Relaxed structures from a DFT study of AlMe2Cl adsorbed on bare monoclinic WO3(001)

They can include metastable forms and reference structures, such as a clean host or a free molecule. Learned potentials proposed many of the starting structures, and made any amorphous part.

A slab (1 Al, 2 C, 1 Cl, 6 H, 96 O and 32 W atoms), relaxed in r2SCAN+rVV10 with the first 64 atoms held:
138
Lattice="10.4162 0 0 -0.0416 10.4161 0 0 0 37" pbc="T T F"
O 4.424 1.112 5
O 9.318 1.441 5.007
O 9.612 6.32 5
O 4.089 6.649 5.007
W 4.149 1.048 6.661
W 9.277 1.123 6.662
O 8.126 4.812 6.746
O 2.88 4.854 6.699
W 4.048 6.331 6.662
W 9.336 6.256 6.661
O 2.897 10.02 6.746
O 8.067 10.062 6.699
O 2.665 2.281 6.782
O 5.561 5.127 6.781
O 7.852 7.489 6.782
O 0.332 10.335 6.781
O 7.856 2.3 7.171
O 0.109 2.528 7.24
O 5.28 2.561 7.194
O 0.368 5.108 7.168
O 2.628 7.508 7.171
O 5.297 7.737 7.24
O 0.051 7.769 7.194
O 5.555 10.316 7.168
W 1.564 3.659 7.407
W 6.673 3.763 7.408
W 6.751 8.867 7.407
W 1.444 8.971 7.408
O 9.296 0.739 8.964
O 3.805 1.02 8.976
O 4.067 5.947 8.964
O 8.992 6.228 8.976
O 1.916 3.687 9.095
O 6.723 4.072 9.104
O 7.103 8.895 9.095
O 1.494 9.28 9.104
W 4.215 0.994 10.665
W 9.344 1.102 10.664
O 0.459 2.131 10.727
O 5.624 2.179 10.667
O 8.207 2.538 10.728
O 0.05 4.708 10.725
W 9.402 6.202 10.665
W 4.115 6.31 10.664
O 5.646 7.339 10.727
O 0.395 7.387 10.667
O 2.978 7.746 10.728
O 5.237 9.916 10.725
O 3.039 2.491 11.233
O 5.211 4.751 11.222
O 2.626 5.152 11.223
O 8.226 7.699 11.233
O -0.018 9.959 11.222
O 7.813 10.36 11.223
W 1.601 3.622 11.293
W 6.707 3.693 11.293
O 7.883 5.107 11.284
W 6.788 8.83 11.293
W 1.478 8.902 11.293
O 2.654 10.315 11.284
O 4.554 1.029 12.857
O 9.432 1.367 12.868
O 9.741 6.237 12.857
O 4.203 6.575 12.868
O 6.734 3.256 12.977
O 1.209 3.59 12.992
O 1.496 8.468 12.977
O 6.385 8.799 12.987
W 4.148 0.98 14.549
O 3.072 4.707 14.546
W 4.224 6.135 14.55
W 9.333 6.2 14.55
W 9.446 0.93 14.563
O 2.718 2.126 14.62
O 8.321 4.676 14.619
O 5.739 5.093 14.619
O 7.903 7.339 14.594
O 3.087 9.874 14.596
O 8.249 9.931 14.553
O 0.503 10.304 14.662
O 7.962 2.101 15.106
O 5.287 2.491 15.117
O 0.498 5.131 15.106
O 2.724 7.285 15.081
O 0.057 7.705 15.126
O 5.674 10.334 15.115
O 0.136 2.461 15.181
W 6.801 3.524 15.175
W 1.539 3.627 15.166
O 5.31 7.655 15.179
W 1.584 8.724 15.177
W 6.723 8.825 15.169
O 3.843 0.894 16.727
O 4.189 5.779 16.725
O 9.038 6.144 16.734
O 9.402 0.62 16.767
O 7.158 8.783 16.85
O 1.964 3.623 16.872
O 6.832 3.902 16.871
O 1.693 9.056 16.878
W 4.224 0.876 18.41
W 4.28 6.1 18.42
W 9.402 6.118 18.421
W 9.495 0.913 18.483
O 0.521 2.075 18.504
O 5.627 2.066 18.621
O 8.285 2.379 18.601
O 0.138 4.672 18.604
O 5.698 7.244 18.587
O 0.439 7.256 18.625
O 5.336 9.87 18.595
O 3.108 7.539 18.741
O 0.149 9.874 18.943
O 3.109 2.347 19.017
W 1.683 3.538 19.04
O 7.958 10.232 19.026
O 5.325 4.7 19.07
O 2.774 5.03 19.065
O 8.02 5.003 19.113
O 8.321 7.548 19.079
W 6.865 3.502 19.156
W 1.631 8.712 19.182
W 6.866 8.746 19.151
O 2.82 10.203 19.157
O 1.286 3.427 20.741
O 6.856 3.19 20.812
O 1.551 8.447 20.845
O 6.518 8.712 20.803
Cl 9.555 1.23 21.155
H 8.971 4.808 21.482
Al 0.213 2.959 22.181
C 9.454 4.496 22.412
H 10.015 5.353 22.8
H 1.97 1.371 23.149
H 8.648 4.289 23.12
C 1.344 2.171 23.55
H 2.006 2.914 24.004
H 0.748 1.736 24.357

A slab (1 Al, 2 C, 1 Cl, 6 H, 96 O and 32 W atoms), relaxed in r2SCAN+rVV10 with the first 64 atoms held:
138
Lattice="10.4162 0 0 -0.0416 10.4161 0 0 0 37" pbc="T T F"
O 4.424 1.112 5
O 9.318 1.441 5.007
O 9.612 6.32 5
O 4.089 6.649 5.007
W 4.149 1.048 6.661
W 9.277 1.123 6.662
O 8.126 4.812 6.746
O 2.88 4.854 6.699
W 4.048 6.331 6.662
W 9.336 6.256 6.661
O 2.897 10.02 6.746
O 8.067 10.062 6.699
O 2.665 2.281 6.782
O 5.561 5.127 6.781
O 7.852 7.489 6.782
O 0.332 10.335 6.781
O 7.856 2.3 7.171
O 0.109 2.528 7.24
O 5.28 2.561 7.194
O 0.368 5.108 7.168
O 2.628 7.508 7.171
O 5.297 7.737 7.24
O 0.051 7.769 7.194
O 5.555 10.316 7.168
W 1.564 3.659 7.407
W 6.673 3.763 7.408
W 6.751 8.867 7.407
W 1.444 8.971 7.408
O 9.296 0.739 8.964
O 3.805 1.02 8.976
O 4.067 5.947 8.964
O 8.992 6.228 8.976
O 1.916 3.687 9.095
O 6.723 4.072 9.104
O 7.103 8.895 9.095
O 1.494 9.28 9.104
W 4.215 0.994 10.665
W 9.344 1.102 10.664
O 0.459 2.131 10.727
O 5.624 2.179 10.667
O 8.207 2.538 10.728
O 0.05 4.708 10.725
W 9.402 6.202 10.665
W 4.115 6.31 10.664
O 5.646 7.339 10.727
O 0.395 7.387 10.667
O 2.978 7.746 10.728
O 5.237 9.916 10.725
O 3.039 2.491 11.233
O 5.211 4.751 11.222
O 2.626 5.152 11.223
O 8.226 7.699 11.233
O -0.018 9.959 11.222
O 7.813 10.36 11.223
W 1.601 3.622 11.293
W 6.707 3.693 11.293
O 7.883 5.107 11.284
W 6.788 8.83 11.293
W 1.478 8.902 11.293
O 2.654 10.315 11.284
O 4.554 1.029 12.857
O 9.432 1.367 12.868
O 9.741 6.237 12.857
O 4.203 6.575 12.868
O 6.734 3.256 12.977
O 1.209 3.59 12.992
O 1.496 8.468 12.977
O 6.386 8.799 12.987
W 4.148 0.98 14.549
O 3.072 4.707 14.546
W 4.223 6.135 14.55
W 9.334 6.199 14.55
W 9.446 0.93 14.564
O 2.719 2.126 14.621
O 8.321 4.676 14.618
O 5.739 5.093 14.619
O 7.903 7.338 14.595
O 3.087 9.873 14.595
O 8.25 9.931 14.553
O 0.503 10.304 14.662
O 7.962 2.101 15.106
O 5.287 2.49 15.117
O 0.499 5.131 15.105
O 2.724 7.286 15.081
O 0.057 7.705 15.126
O 5.675 10.334 15.115
O 0.136 2.461 15.181
W 6.801 3.524 15.174
W 1.539 3.626 15.166
O 5.31 7.655 15.179
W 1.583 8.724 15.177
W 6.723 8.825 15.17
O 3.844 0.893 16.727
O 4.188 5.779 16.725
O 9.039 6.142 16.734
O 9.402 0.621 16.767
O 7.159 8.782 16.85
O 1.964 3.623 16.872
O 6.832 3.902 16.871
O 1.692 9.056 16.878
W 4.225 0.875 18.411
W 4.279 6.101 18.42
W 9.403 6.117 18.421
W 9.494 0.914 18.483
O 0.522 2.075 18.505
O 5.628 2.065 18.621
O 8.285 2.379 18.601
O 0.139 4.671 18.605
O 5.699 7.243 18.587
O 0.44 7.255 18.623
O 5.337 9.868 18.595
O 3.108 7.54 18.739
O 0.149 9.874 18.944
O 3.11 2.347 19.017
W 1.684 3.537 19.04
O 7.959 10.232 19.026
O 5.324 4.699 19.071
O 2.774 5.03 19.065
O 8.02 5.003 19.112
O 8.322 7.548 19.079
W 6.864 3.502 19.156
W 1.629 8.713 19.181
W 6.867 8.745 19.152
O 2.82 10.202 19.157
O 1.288 3.426 20.742
O 6.854 3.191 20.812
O 1.55 8.445 20.844
O 6.519 8.71 20.803
Cl 9.556 1.232 21.156
H 8.967 4.81 21.477
Al 0.212 2.963 22.181
C 9.453 4.5 22.407
H 10.014 5.358 22.791
H 8.649 4.294 23.118
H 1.965 1.377 23.163
C 1.337 2.18 23.557
H 1.998 2.924 24.011
H 0.737 1.75 24.363

A slab (1 Al, 2 C, 1 Cl, 6 H, 96 O and 32 W atoms), relaxed in r2SCAN+rVV10 with the first 64 atoms held:
138
Lattice="10.4162 0 0 -0.0416 10.4161 0 0 0 37" pbc="T T F"
O 4.424 1.112 5
O 9.318 1.441 5.007
O 9.612 6.32 5
O 4.089 6.649 5.007
W 4.149 1.048 6.661
W 9.277 1.123 6.662
O 8.126 4.812 6.746
O 2.88 4.854 6.699
W 4.048 6.331 6.662
W 9.336 6.256 6.661
O 2.897 10.02 6.746
O 8.067 10.062 6.699
O 2.665 2.281 6.782
O 5.561 5.127 6.781
O 7.852 7.489 6.782
O 0.332 10.335 6.781
O 7.856 2.3 7.171
O 0.109 2.528 7.24
O 5.28 2.561 7.194
O 0.368 5.108 7.168
O 2.628 7.508 7.171
O 5.297 7.737 7.24
O 0.051 7.769 7.194
O 5.555 10.316 7.168
W 1.564 3.659 7.407
W 6.673 3.763 7.408
W 6.751 8.867 7.407
W 1.444 8.971 7.408
O 9.296 0.739 8.964
O 3.805 1.02 8.976
O 4.067 5.947 8.964
O 8.992 6.228 8.976
O 1.916 3.687 9.095
O 6.723 4.072 9.104
O 7.103 8.895 9.095
O 1.494 9.28 9.104
W 4.215 0.994 10.665
W 9.344 1.102 10.664
O 0.459 2.131 10.727
O 5.624 2.179 10.667
O 8.207 2.538 10.728
O 0.05 4.708 10.725
W 9.402 6.202 10.665
W 4.115 6.31 10.664
O 5.646 7.339 10.727
O 0.395 7.387 10.667
O 2.978 7.746 10.728
O 5.237 9.916 10.725
O 3.039 2.491 11.233
O 5.211 4.751 11.222
O 2.626 5.152 11.223
O 8.226 7.699 11.233
O -0.018 9.959 11.222
O 7.813 10.36 11.223
W 1.601 3.622 11.293
W 6.707 3.693 11.293
O 7.883 5.107 11.284
W 6.788 8.83 11.293
W 1.478 8.902 11.293
O 2.654 10.315 11.284
O 4.554 1.029 12.857
O 9.432 1.367 12.868
O 9.741 6.237 12.857
O 4.203 6.575 12.868
O 6.742 3.246 12.974
O 1.202 3.588 12.987
O 1.513 8.465 12.981
O 6.393 8.79 12.987
W 9.468 0.915 14.549
W 4.155 0.989 14.549
O 3.074 4.713 14.55
W 4.247 6.118 14.547
O 8.258 9.92 14.55
O 2.717 2.125 14.602
O 8.332 4.666 14.613
O 5.756 5.085 14.602
W 9.347 6.187 14.563
O 7.921 7.335 14.645
O 3.099 9.875 14.608
O 0.522 10.294 14.624
O 7.966 2.075 15.108
O 5.29 2.497 15.114
O 0.504 5.128 15.109
O 2.742 7.29 15.114
O 0.08 7.707 15.126
O 5.678 10.34 15.09
O 0.129 2.445 15.178
W 6.825 3.505 15.168
W 1.543 3.614 15.173
O 5.32 7.65 15.175
W 1.604 8.716 15.168
W 6.724 8.83 15.174
O 9.447 0.543 16.72
O 3.855 0.923 16.734
O 4.247 5.737 16.721
O 9.091 6.115 16.776
O 1.974 3.58 16.857
O 6.874 3.877 16.863
O 7.097 8.85 16.869
O 1.682 9.096 16.884
W 9.51 0.831 18.42
W 4.216 0.992 18.422
W 4.298 6.018 18.424
O 5.688 2.069 18.549
W 9.419 6.195 18.488
O 0.485 7.302 18.468
O 8.36 2.335 18.646
O 0.167 4.668 18.617
O 3.123 7.548 18.637
O 0.506 2.011 18.663
O 5.663 7.246 18.674
O 5.312 9.921 18.74
O 8.28 7.608 18.934
O 5.369 4.652 19.034
W 1.714 8.705 19.035
O 0.142 9.852 18.985
O 3.128 2.348 19.055
W 6.947 3.49 19.149
O 2.807 5.037 19.075
O 8.024 4.987 19.073
O 2.806 10.195 19.12
O 7.988 10.256 19.096
W 1.59 3.572 19.157
W 6.791 8.783 19.176
O 1.554 8.342 20.741
O 6.891 3.172 20.805
O 1.339 3.513 20.822
O 6.586 8.673 20.846
Cl 9.795 6.168 21.146
H 9.131 9.617 21.472
Al 0.469 7.876 22.182
C 9.688 9.401 22.387
H 10.241 10.305 22.663
H 2.191 6.261 23.164
H 8.946 9.225 23.169
C 1.581 7.079 23.558
H 2.26 7.81 24.005
H 0.978 6.665 24.37

A slab (1 Al, 2 C, 1 Cl, 6 H, 96 O and 32 W atoms), relaxed in r2SCAN+rVV10 with the first 64 atoms held:
138
Lattice="10.4162 0 0 -0.0416 10.4161 0 0 0 37" pbc="T T F"
O 4.424 1.112 5
O 9.318 1.441 5.007
O 9.612 6.32 5
O 4.089 6.649 5.007
W 4.149 1.048 6.661
W 9.277 1.123 6.662
O 8.126 4.812 6.746
O 2.88 4.854 6.699
W 4.048 6.331 6.662
W 9.336 6.256 6.661
O 2.897 10.02 6.746
O 8.067 10.062 6.699
O 2.665 2.281 6.782
O 5.561 5.127 6.781
O 7.852 7.489 6.782
O 0.332 10.335 6.781
O 7.856 2.3 7.171
O 0.109 2.528 7.24
O 5.28 2.561 7.194
O 0.368 5.108 7.168
O 2.628 7.508 7.171
O 5.297 7.737 7.24
O 0.051 7.769 7.194
O 5.555 10.316 7.168
W 1.564 3.659 7.407
W 6.673 3.763 7.408
W 6.751 8.867 7.407
W 1.444 8.971 7.408
O 9.296 0.739 8.964
O 3.805 1.02 8.976
O 4.067 5.947 8.964
O 8.992 6.228 8.976
O 1.916 3.687 9.095
O 6.723 4.072 9.104
O 7.103 8.895 9.095
O 1.494 9.28 9.104
W 4.215 0.994 10.665
W 9.344 1.102 10.664
O 0.459 2.131 10.727
O 5.624 2.179 10.667
O 8.207 2.538 10.728
O 0.05 4.708 10.725
W 9.402 6.202 10.665
W 4.115 6.31 10.664
O 5.646 7.339 10.727
O 0.395 7.387 10.667
O 2.978 7.746 10.728
O 5.237 9.916 10.725
O 3.039 2.491 11.233
O 5.211 4.751 11.222
O 2.626 5.152 11.223
O 8.226 7.699 11.233
O -0.018 9.959 11.222
O 7.813 10.36 11.223
W 1.601 3.622 11.293
W 6.707 3.693 11.293
O 7.883 5.107 11.284
W 6.788 8.83 11.293
W 1.478 8.902 11.293
O 2.654 10.315 11.284
O 4.554 1.029 12.857
O 9.432 1.367 12.868
O 9.741 6.237 12.857
O 4.203 6.575 12.868
O 6.741 3.254 12.981
O 1.206 3.583 12.987
O 1.511 8.453 12.974
O 6.389 8.797 12.986
W 9.478 0.911 14.547
W 4.242 6.124 14.549
W 9.341 6.194 14.549
W 4.159 0.975 14.563
O 2.735 2.129 14.646
O 3.071 4.714 14.552
O 8.325 4.667 14.604
O 5.75 5.084 14.621
O 7.906 7.336 14.602
O 3.102 9.872 14.607
O 8.261 9.924 14.554
O 0.526 10.291 14.6
O 7.973 2.083 15.116
O 5.31 2.496 15.127
O 0.488 5.13 15.091
O 2.739 7.284 15.111
O 0.061 7.702 15.118
O 5.689 10.334 15.11
O 0.136 2.441 15.175
W 6.831 3.505 15.166
W 1.54 3.623 15.175
O 5.318 7.652 15.178
W 1.596 8.71 15.167
W 6.733 8.821 15.175
O 9.48 0.532 16.723
O 4.226 5.75 16.726
O 9.025 6.13 16.733
O 3.895 0.903 16.77
O 1.911 3.648 16.87
O 6.906 3.889 16.881
O 7.16 8.786 16.86
O 1.646 9.088 16.86
W 9.491 0.866 18.417
W 4.241 6.089 18.419
W 9.34 6.241 18.428
W 4.165 1.026 18.489
O 5.347 2.45 18.508
O 7.978 2.059 18.608
O 0.109 2.383 18.631
O 2.76 7.256 18.645
O 0.103 7.63 18.588
O 5.341 7.564 18.615
O 5.623 10.233 18.611
O 0.373 5.055 18.744
O 2.71 2.105 18.926
W 6.888 3.521 19.034
O 5.638 5.009 19.009
O 3.08 9.908 19.037
O 0.42 10.232 19.031
O 8.295 4.718 19.085
O 3.052 4.765 19.126
O 7.959 7.287 19.07
W 1.664 8.727 19.148
O 8.258 9.982 19.129
W 1.556 3.616 19.177
W 6.74 8.839 19.161
O 6.704 3.191 20.744
O 1.312 3.525 20.843
O 1.568 8.452 20.81
O 6.436 8.812 20.817
Cl 4.483 1.06 21.152
H 3.91 4.502 21.563
Al 5.642 2.718 22.198
C 4.478 4.257 22.464
H 5.047 5.146 22.752
H 7.349 1.037 23.088
H 3.746 4.073 23.255
C 6.771 1.858 23.521
H 7.48 2.56 23.97
H 6.179 1.434 24.336

A slab (1 Al, 2 C, 1 Cl, 6 H, 96 O and 32 W atoms), relaxed in r2SCAN+rVV10 with the first 64 atoms held:
138
Lattice="10.4162 0 0 -0.0416 10.4161 0 0 0 37" pbc="T T F"
O 4.424 1.112 5
O 9.318 1.441 5.007
O 9.612 6.32 5
O 4.089 6.649 5.007
W 4.149 1.048 6.661
W 9.277 1.123 6.662
O 8.126 4.812 6.746
O 2.88 4.854 6.699
W 4.048 6.331 6.662
W 9.336 6.256 6.661
O 2.897 10.02 6.746
O 8.067 10.062 6.699
O 2.665 2.281 6.782
O 5.561 5.127 6.781
O 7.852 7.489 6.782
O 0.332 10.335 6.781
O 7.856 2.3 7.171
O 0.109 2.528 7.24
O 5.28 2.561 7.194
O 0.368 5.108 7.168
O 2.628 7.508 7.171
O 5.297 7.737 7.24
O 0.051 7.769 7.194
O 5.555 10.316 7.168
W 1.564 3.659 7.407
W 6.673 3.763 7.408
W 6.751 8.867 7.407
W 1.444 8.971 7.408
O 9.296 0.739 8.964
O 3.805 1.02 8.976
O 4.067 5.947 8.964
O 8.992 6.228 8.976
O 1.916 3.687 9.095
O 6.723 4.072 9.104
O 7.103 8.895 9.095
O 1.494 9.28 9.104
W 4.215 0.994 10.665
W 9.344 1.102 10.664
O 0.459 2.131 10.727
O 5.624 2.179 10.667
O 8.207 2.538 10.728
O 0.05 4.708 10.725
W 9.402 6.202 10.665
W 4.115 6.31 10.664
O 5.646 7.339 10.727
O 0.395 7.387 10.667
O 2.978 7.746 10.728
O 5.237 9.916 10.725
O 3.039 2.491 11.233
O 5.211 4.751 11.222
O 2.626 5.152 11.223
O 8.226 7.699 11.233
O -0.018 9.959 11.222
O 7.813 10.36 11.223
W 1.601 3.622 11.293
W 6.707 3.693 11.293
O 7.883 5.107 11.284
W 6.788 8.83 11.293
W 1.478 8.902 11.293
O 2.654 10.315 11.284
O 4.554 1.029 12.857
O 9.432 1.367 12.868
O 9.741 6.237 12.857
O 4.203 6.575 12.868
O 6.76 3.252 12.977
O 1.213 3.599 12.988
O 1.542 8.467 12.999
O 6.409 8.793 12.991
W 4.21 1.042 14.562
W 9.463 0.958 14.559
O 2.724 2.13 14.616
O 3.077 4.725 14.588
O 5.763 5.082 14.577
W 4.272 6.138 14.552
W 9.389 6.211 14.566
O 8.259 9.927 14.592
O 0.52 10.304 14.62
O 8.352 4.681 14.677
O 7.923 7.323 14.675
O 3.096 9.889 14.67
O 0.089 7.737 15.05
W 1.628 8.747 15.035
O 7.96 2.081 15.12
O 5.302 2.507 15.1
O 0.501 5.134 15.122
O 2.728 7.303 15.114
O 5.669 10.327 15.105
O 0.133 2.456 15.157
W 1.574 3.622 15.191
W 6.859 3.551 15.168
O 5.321 7.65 15.158
W 6.757 8.832 15.191
O 9.481 0.586 16.731
O 3.842 0.95 16.742
O 4.285 5.75 16.715
O 9.226 6.291 16.849
O 1.951 3.57 16.886
O 6.857 3.914 16.862
O 7.091 8.817 16.896
O 1.573 9.065 16.891
W 9.43 0.912 18.425
W 4.2 1.043 18.429
W 4.251 6.067 18.413
O 2.716 7.299 18.485
O 8.003 2.103 18.6
O 5.349 2.454 18.579
W 9.364 6.162 18.57
O 0.161 2.384 18.727
O 0.469 5.075 18.706
O 5.285 7.598 18.725
W 1.712 8.835 18.743
O 5.592 10.286 18.718
O 8.318 4.728 19.006
O 5.665 5.049 19.041
O 0.477 10.266 18.978
O 2.82 2.082 19.136
O 3.083 4.801 19.132
O 7.945 7.33 19.073
O 3.123 9.902 19.114
O 8.267 9.996 19.126
W 6.846 3.532 19.151
W 1.576 3.585 19.226
O 0.068 7.737 19.162
W 6.737 8.801 19.204
O 6.821 3.251 20.817
O 1.661 8.503 20.798
O 1.333 3.601 20.894
O 6.471 8.825 20.875
Al 10.294 8.115 20.964
Cl 9.713 6.106 21.486
H 3.514 9.005 21.565
H 9.921 0.102 21.724
H 2.26 10.268 21.726
C 2.461 9.196 21.772
H 8.422 9.548 21.989
C 9.51 9.531 22.016
H 2.206 8.814 22.76
H 9.799 9.384 23.063

A slab (1 Al, 2 C, 1 Cl, 6 H, 96 O and 32 W atoms), relaxed in r2SCAN+rVV10 with the first 64 atoms held:
138
Lattice="10.4162 0 0 -0.0416 10.4161 0 0 0 37" pbc="T T F"
O 4.424 1.112 5
O 9.318 1.441 5.007
O 9.612 6.32 5
O 4.089 6.649 5.007
W 4.149 1.048 6.661
W 9.277 1.123 6.662
O 8.126 4.812 6.746
O 2.88 4.854 6.699
W 4.048 6.331 6.662
W 9.336 6.256 6.661
O 2.897 10.02 6.746
O 8.067 10.062 6.699
O 2.665 2.281 6.782
O 5.561 5.127 6.781
O 7.852 7.489 6.782
O 0.332 10.335 6.781
O 7.856 2.3 7.171
O 0.109 2.528 7.24
O 5.28 2.561 7.194
O 0.368 5.108 7.168
O 2.628 7.508 7.171
O 5.297 7.737 7.24
O 0.051 7.769 7.194
O 5.555 10.316 7.168
W 1.564 3.659 7.407
W 6.673 3.763 7.408
W 6.751 8.867 7.407
W 1.444 8.971 7.408
O 9.296 0.739 8.964
O 3.805 1.02 8.976
O 4.067 5.947 8.964
O 8.992 6.228 8.976
O 1.916 3.687 9.095
O 6.723 4.072 9.104
O 7.103 8.895 9.095
O 1.494 9.28 9.104
W 4.215 0.994 10.665
W 9.344 1.102 10.664
O 0.459 2.131 10.727
O 5.624 2.179 10.667
O 8.207 2.538 10.728
O 0.05 4.708 10.725
W 9.402 6.202 10.665
W 4.115 6.31 10.664
O 5.646 7.339 10.727
O 0.395 7.387 10.667
O 2.978 7.746 10.728
O 5.237 9.916 10.725
O 3.039 2.491 11.233
O 5.211 4.751 11.222
O 2.626 5.152 11.223
O 8.226 7.699 11.233
O -0.018 9.959 11.222
O 7.813 10.36 11.223
W 1.601 3.622 11.293
W 6.707 3.693 11.293
O 7.883 5.107 11.284
W 6.788 8.83 11.293
W 1.478 8.902 11.293
O 2.654 10.315 11.284
O 4.554 1.029 12.857
O 9.432 1.367 12.868
O 9.741 6.237 12.857
O 4.203 6.575 12.868
O 6.732 3.245 12.976
O 1.219 3.6 13.001
O 1.502 8.465 12.989
O 6.375 8.798 12.987
W 9.446 0.917 14.545
W 9.327 6.193 14.545
O 8.239 9.919 14.505
W 4.158 0.991 14.552
O 2.717 2.134 14.622
O 3.061 4.721 14.597
O 8.322 4.662 14.599
O 5.739 5.075 14.602
W 4.249 6.135 14.559
O 7.905 7.333 14.572
O 3.08 9.877 14.591
O 0.502 10.287 14.624
O 7.956 2.077 15.097
O 0.128 2.454 15.145
O 5.286 2.482 15.126
O 0.486 5.119 15.118
O 2.734 7.303 15.111
O 0.076 7.699 15.142
W 1.597 8.728 15.144
O 5.662 10.323 15.126
W 6.815 3.512 15.168
W 1.532 3.62 15.152
O 5.328 7.644 15.18
W 6.736 8.831 15.151
O 9.419 0.573 16.676
O 3.787 0.883 16.729
O 4.258 5.774 16.743
O 8.967 6.128 16.71
O 7.23 8.802 16.821
O 1.879 3.565 16.903
O 6.862 3.882 16.864
O 1.692 9.14 16.881
W 4.205 0.93 18.406
W 9.412 0.93 18.367
W 9.268 6.099 18.407
W 4.266 6.166 18.435
O 2.741 7.34 18.463
O 5.422 7.617 18.46
O 5.681 10.269 18.451
O 7.967 2.082 18.601
O 0.135 2.383 18.636
O 0.39 5.027 18.608
O 5.295 2.385 18.671
O 0.069 7.598 18.677
W 1.488 8.69 18.91
O 0.455 10.252 18.924
O 2.754 2.053 19.013
W 1.636 3.576 18.958
O 3.038 4.764 19.026
O 8.281 4.705 19.085
O 5.621 5.014 19.051
O 7.981 7.297 19.089
W 6.809 8.813 19.076
O 8.314 9.995 19.123
W 6.781 3.508 19.179
O 3.306 9.867 19.337
O 1.211 3.616 20.737
O 1.72 8.542 20.679
O 6.336 8.916 20.706
O 6.808 3.224 20.847
Al 3.462 9.018 20.98
Cl 4.151 6.906 21.108
H 9.724 2.967 21.169
C 0.057 3.669 21.545
H 10.059 4.681 21.514
H 4.801 0.438 22.152
C 3.892 10.238 22.407
H 3.096 0.494 22.612
H 0.335 3.418 22.567
H 4.139 9.715 23.333

A slab (96 O and 32 W atoms), relaxed in r2SCAN+rVV10 with the first 64 atoms held:
128
Lattice="10.4162 0 0 -0.0416 10.4161 0 0 0 33" pbc="T T F"
O 4.424 1.112 5
O 9.318 1.441 5.007
O 9.612 6.32 5
O 4.089 6.649 5.007
W 4.149 1.048 6.661
W 9.277 1.123 6.662
O 8.126 4.812 6.746
O 2.88 4.854 6.699
W 4.048 6.331 6.662
W 9.336 6.256 6.661
O 2.897 10.02 6.746
O 8.067 10.062 6.699
O 2.665 2.281 6.782
O 5.561 5.127 6.781
O 7.852 7.489 6.782
O 0.332 10.335 6.781
O 7.856 2.3 7.171
O 0.109 2.528 7.24
O 5.28 2.561 7.194
O 0.368 5.108 7.168
O 2.628 7.508 7.171
O 5.297 7.737 7.24
O 0.051 7.769 7.194
O 5.555 10.316 7.168
W 1.564 3.659 7.407
W 6.673 3.763 7.408
W 6.751 8.867 7.407
W 1.444 8.971 7.408
O 9.296 0.739 8.964
O 3.805 1.02 8.976
O 4.067 5.947 8.964
O 8.992 6.228 8.976
O 1.916 3.687 9.095
O 6.723 4.072 9.104
O 7.103 8.895 9.095
O 1.494 9.28 9.104
W 4.215 0.994 10.665
W 9.344 1.102 10.664
O 0.459 2.131 10.727
O 5.624 2.179 10.667
O 8.207 2.538 10.728
O 0.05 4.708 10.725
W 9.402 6.202 10.665
W 4.115 6.31 10.664
O 5.646 7.339 10.727
O 0.395 7.387 10.667
O 2.978 7.746 10.728
O 5.237 9.916 10.725
O 3.039 2.491 11.233
O 5.211 4.751 11.222
O 2.626 5.152 11.223
O 8.226 7.699 11.233
O -0.018 9.959 11.222
O 7.813 10.36 11.223
W 1.601 3.622 11.293
W 6.707 3.693 11.293
O 7.883 5.107 11.284
W 6.788 8.83 11.293
W 1.478 8.902 11.293
O 2.654 10.315 11.284
O 4.554 1.029 12.857
O 9.432 1.367 12.868
O 9.741 6.237 12.857
O 4.203 6.575 12.868
O 6.736 3.253 12.977
O 1.205 3.589 12.988
O 1.507 8.462 12.977
O 6.392 8.797 12.988
W 9.464 0.923 14.551
W 4.157 0.983 14.551
O 2.729 2.133 14.618
O 3.065 4.721 14.558
O 8.321 4.673 14.609
O 5.741 5.084 14.627
W 4.235 6.131 14.551
W 9.344 6.191 14.551
O 7.916 7.342 14.618
O 3.092 9.88 14.609
O 8.253 9.929 14.558
O 0.512 10.292 14.627
O 7.973 2.088 15.113
O 5.299 2.488 15.129
O 0.488 5.123 15.114
O 2.744 7.296 15.113
O 0.07 7.696 15.13
O 5.676 10.331 15.114
O 0.137 2.441 15.183
W 6.82 3.513 15.181
W 1.545 3.618 15.182
O 5.324 7.649 15.183
W 1.591 8.721 15.181
W 6.732 8.826 15.182
O 9.446 0.55 16.74
O 3.839 0.917 16.743
O 4.218 5.758 16.741
O 9.025 6.125 16.742
O 1.955 3.602 16.872
O 6.884 3.882 16.88
O 7.143 8.81 16.872
O 1.657 9.091 16.88
W 9.468 0.899 18.43
W 4.159 0.985 18.436
W 4.239 6.106 18.431
W 9.346 6.194 18.436
O 0.186 2.344 18.608
O 5.358 2.377 18.642
O 0.13 7.586 18.638
O 5.375 7.551 18.609
O 8.02 2.089 18.672
O 0.387 5.008 18.677
O 2.792 7.297 18.673
O 5.574 10.216 18.675
O 2.794 2.1 19.063
O 8.294 4.748 19.12
O 3.045 4.788 19.145
O 5.61 4.997 19.065
O 7.983 7.309 19.066
O 3.066 9.955 19.122
O 8.233 9.996 19.145
O 0.382 10.206 19.063
W 6.858 3.531 19.183
W 1.586 3.604 19.184
W 1.629 8.739 19.182
W 6.774 8.812 19.185
O 6.787 3.241 20.842
O 1.27 3.562 20.839
O 1.554 8.448 20.84
O 6.457 8.772 20.84
